Computed properties of KHgBiF6 (P-6)

KHgBiF6 was modelled from NaHgBiF6 (P3; itself a constructed crystal) by replacing Na by K.

Method
Structure relaxed by PBEsol in our DFT code. Also run on that structure: G0W0@HSE06 (VASP). Relaxed separately: the machine-learned potential SevenNet-l3i5.

Computing times, on virtual CPUs of a shared AMD EPYC server
Method | k-points | One run
PBEsol (our DFT code) | 5×5×7 | 20 s on 1 CPU
r2SCAN (our DFT code) | 5×5×7 | 18 s on 1 CPU
HSE06 (VASP) | 3×3×4 | not given
DD-RSH-CAM (our DFT code) | 3×3×4 | 66 s on 1 CPU
G0W0@HSE06 (VASP) | 2×2×3 | not given
evGW@r2SCAN (VASP) | 2×2×3 | not given
G0W0+BSE (VASP) | 5×5×7 | not given
SevenNet-l3i5 | n/a | under 1 s on 1 CPU
One run is the wall time to compute the 9-atom cell from scratch, at fixed geometry with those k-points, plus any analysis of its bands, orbitals and charges, which differs between methods. One run of DD-RSH-CAM (our DFT code) leaves out the run for its permittivity. The time of a method with +BSE in its name includes its semilocal bands and screening, but not the run whose gap it borrows.

An atom moved by 0.9 Å as the cell relaxed, so its bonds may not be those that it was built with. The G0W0@HSE06 gap is rough, as its basis and k-mesh aren't fully converged. Spin-orbit coupling is left out of the properties listed below, though the crystal holds Bi and Hg.

Structure
The crystal is hexagonal, P-6 (No. 174), with a = 6.431 Å, c = 3.531 Å. Its sites are F 3k (0.1132, 0.3859, 1/2), 3j (0.6472, 0.0782, 0); K 1a (0, 0, 0); Hg 1f (2/3, 1/3, 1/2); Bi 1c (1/3, 2/3, 0).

Properties
Band gap (eV): PBEsol gives 3.23, G0W0@HSE06 gives 6.27
Formation energy (eV/atom): PBEsol gives −2.197, SevenNet-l3i5 gives −2.234
Volume per atom (Å³): PBEsol gives 14.05, SevenNet-l3i5 gives 14.82
Bulk modulus (GPa): PBEsol gives 73, SevenNet-l3i5 gives 64
Harmonic-mean electron mass (m_e): PBEsol gives 2.344
Long-wavelength refractive index: PBEsol gives 1.83

In PBEsol the gap is indirect; the valence edge is mainly F p and Bi s; the conduction edge is mainly Hg s and F p. evGW@r2SCAN tends to overestimate gaps. The self-consistent evGW@r2SCAN in the program VASP gives a band gap of 6.67 eV. Excitons were added by the Bethe-Salpeter equation (G0W0+BSE, in VASP), on r2SCAN bands moved rigidly to the gap of G0W0@HSE06. In tests, such excitons' binding energies lay 10 to 90% above those of published calculations. The ions are held still. In a polar crystal their screening weakens the real binding, at times severalfold if it is well under 1 eV. The equation's k-mesh and limited bands can put its refractive index 5% off, or 10% near the absorption edge. Too narrow a borrowed gap puts the excitons too low by as much, and an index too high. In G0W0+BSE, the lowest direct exciton's binding energy is 1.79 eV, the lowest bright exciton's energy is 5.45 eV and the mean refractive index at 589 nm is 1.74. The binding energy counts from the smallest direct gap, and that exciton is dark or weak.

Stability
At 0 K, PBEsol finds no imaginary vibration at the zone centre, though r2SCAN in our DFT code finds a vibration that is very soft or unstable.